Relaxed crystal structures

WPd7 (I4/mmm), relaxed in r2SCAN:
{"group": "I4/mmm", "cell": {"a": 3.926, "c": 15.467}, "sites": [["W", "2a", 0, 0, 0], ["Pd", "2b", 0, 0, 0.5], ["Pd", "4e", 0, 0, 0.2523], ["Pd", "8g", 0, 0.5, 0.1197]]}

WPd7 (Fm-3m), relaxed in r2SCAN:
{"group": "Fm-3m", "cell": {"a": 7.805}, "sites": [["W", "4a", 0, 0, 0], ["Pd", "4b", 0.5, 0.5, 0.5], ["Pd", "24d", 0, 0.25, 0.25]]}

WPd7 (I4/mmm), relaxed in PBEsol:
{"group": "I4/mmm", "cell": {"a": 3.897, "c": 15.369}, "sites": [["W", "2a", 0, 0, 0], ["Pd", "2b", 0, 0, 0.5], ["Pd", "4e", 0, 0, 0.2521], ["Pd", "8g", 0, 0.5, 0.1204]]}
